Relaxed point defects in BaLaCuTe3 (Pnma)

Each is one defect in a periodic cell, named by the atoms that it adds and removes. Nearby atoms may have rearranged, and its site needn't be the most stable one. Unless it was free, the lattice is the bulk crystal's, which may come from another functional.

One Te vacancy (Ba12Cu12La12Te35), relaxed in r2SCAN:
71
Lattice="12.0146 0 0 12.0146 13.6386 0 12.0146 0 14.932" pbc="T T T"
Ba 9.481 1.137 0.023
Ba 14.646 3.398 0.025
Ba 9.366 5.684 0.037
Ba 9.366 10.227 0.037
Ba 14.646 12.514 0.025
Te 16.849 5.653 1.541
Te 16.849 10.259 1.541
Te 12.755 1.137 1.823
Te 12.629 5.687 1.764
Te 12.629 10.225 1.764
Te 8.804 3.389 2.664
Te 20.848 7.956 2.68
Te 20.819 12.523 2.664
Cu 3.512 1.137 2.907
Cu 14.843 5.678 3.267
Cu 14.843 10.233 3.267
La 17.729 3.336 3.558
La 17.783 7.956 3.56
La 17.729 12.576 3.558
La 11.761 3.411 3.893
La 11.774 7.956 3.9
La 23.775 12.501 3.893
Cu 8.812 1.137 4.19
Cu 8.816 5.674 4.192
Cu 20.831 10.238 4.192
Te 14.828 3.434 4.76
Te 14.846 7.956 4.765
Te 14.828 12.478 4.76
Te 6.633 1.137 5.726
Te 18.616 5.641 5.662
Te 18.616 10.27 5.662
Te 10.81 1.137 5.919
Te 10.802 5.684 5.923
Te 22.817 10.227 5.923
Ba 15.364 1.137 7.389
Ba 15.379 5.679 7.405
Ba 15.379 10.233 7.405
Ba 20.646 3.412 7.515
Ba 20.605 7.956 7.496
Ba 20.646 12.5 7.515
Te 13.203 3.403 9.023
Te 25.212 7.956 9.006
Te 25.218 12.508 9.023
Te 17.376 3.403 9.243
Te 17.379 7.956 9.247
Te 29.39 12.508 9.243
Te 9.183 1.137 10.168
Te 21.176 5.68 10.163
Te 21.176 10.232 10.163
Cu 15.187 3.407 10.763
Cu 27.192 7.956 10.752
Cu 27.202 12.505 10.763
La 12.258 1.137 11.049
La 24.255 5.69 11.031
La 24.255 10.222 11.031
La 18.249 1.137 11.368
La 18.234 5.675 11.376
La 18.234 10.236 11.376
Cu 21.189 3.402 11.69
Cu 21.183 7.956 11.676
Cu 21.189 12.51 11.69
Te 15.194 1.137 12.312
Te 15.171 5.677 12.276
Te 27.185 10.235 12.276
Te 23.415 3.425 13.166
Te 23.392 7.956 13.166
Te 23.415 12.487 13.166
Te 19.189 3.393 13.422
Te 19.185 7.956 13.397
Te 31.204 12.518 13.422
Ba 26.665 7.956 14.907
